Relaxed structures: F-43m SiC(111)B on R3m MoS2(0001)

4 cells of SiC(111)B on 4 of MoS2(0001), with [01-1] along [1-210]; the film is strained by +3.3% and +3.3% in the plane and −0.6% along its normal. The learned potential PET-MAD placed the film on the substrate, for up to three pairs of terminations. DFT then relaxed up to 6 Å on each side of the interface, with the rest of the substrate held and the rest of the film rigid, and the same atoms of each slab alone.

The strained slab of F-43m SiC(111)B alone (36 C and 36 Si atoms), relaxed in r2SCAN+rVV10:
72
Lattice="6.3551 0 0 -3.1776 5.5037 0 0 0 34.56" pbc="T T F"
Si -3.136 5.482 6.737
C 1.524 0.835 7.585
C 4.915 0.835 7.585
C 3.219 3.771 7.585
C 0.042 3.648 7.699
Si 3.219 1.813 7.952
Si 0.042 1.933 8.266
Si -1.444 4.505 8.266
Si 1.527 4.505 8.266
C 3.22 1.813 9.965
C 0.042 1.802 10.135
C -1.557 4.571 10.135
C 1.64 4.571 10.135
Si -1.554 2.727 10.691
Si 1.638 2.726 10.691
Si -3.136 5.483 10.718
Si 0.042 5.491 10.691
C -1.547 2.731 12.591
C 1.631 2.731 12.591
C -3.136 5.483 12.591
C 0.042 5.483 12.591
Si 1.631 0.896 13.199
Si 4.808 0.896 13.199
Si 0.042 3.648 13.199
Si 3.22 3.648 13.199
C 1.631 0.896 15.086
C 4.808 0.896 15.086
C 0.042 3.648 15.086
C 3.22 3.648 15.086
Si 0.042 1.813 15.694
Si 3.22 1.813 15.694
Si -1.547 4.565 15.694
Si 1.631 4.565 15.694
C 0.042 1.814 17.582
C 3.22 1.814 17.582
C -1.547 4.565 17.582
C 1.631 4.565 17.582
Si -1.547 2.731 18.19
Si 1.631 2.731 18.19
Si -3.136 5.483 18.19
Si 0.042 5.483 18.19
C -1.547 2.731 20.077
C 1.631 2.731 20.077
C -3.136 5.483 20.077
C 0.042 5.483 20.077
Si 1.631 0.896 20.685
Si 4.808 0.896 20.685
Si 0.042 3.648 20.685
Si 3.22 3.648 20.685
C 1.631 0.896 22.573
C 4.808 0.896 22.573
C 0.042 3.648 22.573
C 3.22 3.648 22.573
Si 0.042 1.813 23.181
Si 3.22 1.813 23.181
Si -1.547 4.565 23.181
Si 1.631 4.565 23.181
C 3.22 1.813 25.05
C 0.043 1.814 25.084
C -1.546 4.564 25.085
C 1.631 4.565 25.084
Si -3.135 5.483 25.616
Si -1.54 2.734 25.7
Si 1.628 2.734 25.7
Si 0.043 5.477 25.7
C 3.222 0.065 27.576
C 1.709 2.686 27.577
C 4.738 2.69 27.58
C -3.133 5.481 27.617
Si 1.681 0.924 27.833
Si 4.761 0.926 27.834
Si 3.222 3.591 27.833

The interface (36 C, 16 Mo, 32 S and 36 Si atoms), relaxed in r2SCAN+rVV10:
120
Lattice="6.3551 0 0 -3.1776 5.5037 0 0 0 60.48" pbc="T T F"
S 1.587 0.926 7.387
S 4.764 0.926 7.387
S -0.002 3.678 7.387
S 3.175 3.678 7.387
Mo -0.002 0.008 8.941
Mo 3.175 0.008 8.941
Mo -1.591 2.76 8.941
Mo 1.586 2.76 8.941
S 1.587 0.927 10.495
S 4.764 0.927 10.495
S -0.002 3.679 10.495
S 3.176 3.679 10.495
S 0 0 13.53
S 3.178 0 13.53
S -1.589 2.752 13.53
S 1.589 2.752 13.53
Mo 0 1.835 15.085
Mo 3.178 1.835 15.085
Mo -1.589 4.586 15.085
Mo 1.589 4.586 15.085
S 0 0 16.64
S 3.178 0 16.64
S -1.589 2.752 16.64
S 1.589 2.752 16.64
S 0 1.835 19.733
S 3.178 1.835 19.733
S -1.589 4.586 19.733
S 1.589 4.586 19.733
Mo 1.589 0.917 21.287
Mo 4.766 0.917 21.287
Mo 0 3.669 21.287
Mo 3.178 3.669 21.287
S 0 1.835 22.842
S 3.178 1.835 22.842
S -1.589 4.586 22.842
S 1.589 4.586 22.842
S 1.626 0.89 25.848
S 4.805 0.888 25.841
S 0.039 3.639 25.849
S 3.21 3.637 25.848
Mo -1.552 2.72 27.397
Mo 1.624 2.721 27.408
Mo -3.142 5.473 27.397
Mo 0.041 5.476 27.395
S 1.629 0.88 28.95
S 4.807 0.889 28.945
S 3.216 3.639 28.947
S 0.032 3.645 28.951
C 1.885 4.711 31.85
C 0.259 1.895 31.852
C 3.511 1.894 31.85
Si 5.066 1 32.373
Si 1.884 1.305 32.375
Si 0.562 3.596 32.375
Si 3.212 3.6 32.373
C 1.891 0.973 34.257
C 5.067 1 34.293
C 0.278 3.766 34.257
C 3.502 3.765 34.255
Si 0.291 0.089 34.858
Si 3.49 0.089 34.86
Si -1.287 2.822 34.859
Si 1.891 2.835 34.854
C 0.306 0.081 36.758
C 3.475 0.081 36.759
C -1.287 2.84 36.758
C 1.89 2.835 36.752
Si 0.302 1.918 37.359
Si 3.479 1.918 37.359
Si -1.287 4.67 37.359
Si 1.891 4.67 37.359
C 0.302 1.918 39.246
C 3.479 1.918 39.246
C -1.287 4.67 39.246
C 1.891 4.67 39.246
Si 1.891 1 39.855
Si 5.068 1 39.855
Si 0.302 3.752 39.855
Si 3.479 3.752 39.855
C 1.891 1.001 41.742
C 5.068 1.001 41.742
C 0.302 3.752 41.742
C 3.479 3.752 41.742
Si 0.302 0.083 42.35
Si 3.479 0.083 42.35
Si -1.287 2.835 42.35
Si 1.891 2.835 42.35
C 0.302 0.083 44.238
C 3.479 0.083 44.238
C -1.287 2.835 44.238
C 1.891 2.835 44.238
Si 0.302 1.918 44.846
Si 3.479 1.918 44.846
Si -1.287 4.67 44.846
Si 1.891 4.67 44.846
C 0.302 1.918 46.733
C 3.479 1.918 46.733
C -1.287 4.67 46.733
C 1.891 4.67 46.733
Si 1.891 1 47.341
Si 5.068 1 47.341
Si 0.302 3.752 47.341
Si 3.479 3.752 47.341
C 1.908 1.009 49.233
C 5.053 1.008 49.232
C 3.479 3.734 49.232
C 0.301 3.751 49.279
Si 0.303 0.082 49.701
Si 3.48 0.09 49.863
Si -1.293 2.831 49.862
Si 1.896 2.831 49.865
C 0.303 0.086 51.478
C 3.479 0.102 51.842
C -1.3 2.829 51.842
C 1.907 2.828 51.846
Si 0.302 1.84 52.291
Si -1.354 4.712 52.287
Si 1.96 4.714 52.288
Si 3.482 1.92 52.517
C 0.304 0.083 53.158

The strained slab of F-43m SiC(111)B alone (36 C and 36 Si atoms), relaxed in r2SCAN+rVV10:
72
Lattice="6.3551 0 0 -3.1776 5.5037 0 0 0 34.56" pbc="T T F"
C 0.285 1.901 6.608
C 3.539 1.901 6.608
C 1.912 4.719 6.608
Si 5.09 1.006 7.137
Si 1.912 1.322 7.117
Si 0.597 3.6 7.116
Si 3.227 3.599 7.116
C 1.912 0.973 9.002
C 0.295 3.773 9.001
C 3.528 3.773 9.001
C 5.09 1.006 9.052
Si 0.312 0.094 9.609
Si 3.512 0.094 9.609
Si -1.266 2.827 9.609
Si 1.912 2.84 9.596
C 0.328 0.086 11.51
C 3.496 0.086 11.51
C -1.266 2.846 11.51
C 1.912 2.84 11.498
Si 0.323 1.923 12.108
Si 3.501 1.923 12.108
Si -1.266 4.675 12.108
Si 1.912 4.675 12.108
C 0.323 1.923 13.996
C 3.501 1.923 13.996
C -1.266 4.675 13.996
C 1.912 4.675 13.996
Si 1.912 1.006 14.604
Si 5.089 1.006 14.604
Si 0.323 3.758 14.604
Si 3.501 3.758 14.604
C 1.912 1.006 16.491
C 5.09 1.006 16.491
C 0.323 3.758 16.491
C 3.501 3.758 16.491
Si 0.323 0.088 17.099
Si 3.501 0.088 17.099
Si -1.266 2.84 17.099
Si 1.912 2.84 17.099
C 0.323 0.088 18.987
C 3.501 0.088 18.987
C -1.266 2.84 18.987
C 1.912 2.84 18.987
Si 0.323 1.923 19.595
Si 3.501 1.923 19.595
Si -1.266 4.675 19.595
Si 1.912 4.675 19.595
C 0.323 1.923 21.482
C 3.501 1.923 21.482
C -1.266 4.675 21.482
C 1.912 4.675 21.482
Si 1.912 1.006 22.09
Si 5.089 1.006 22.09
Si 0.323 3.758 22.09
Si 3.501 3.758 22.09
C 1.929 1.014 23.982
C 5.074 1.014 23.982
C 3.501 3.739 23.981
C 0.323 3.756 24.028
Si 0.325 0.087 24.45
Si 3.501 0.095 24.612
Si -1.272 2.836 24.611
Si 1.917 2.837 24.614
C 0.325 0.091 26.227
C 3.5 0.108 26.592
C -1.279 2.834 26.591
C 1.928 2.833 26.596
Si 0.323 1.845 27.04
Si -1.333 4.717 27.036
Si 1.981 4.719 27.038
Si 3.503 1.925 27.266
C 0.325 0.088 27.907
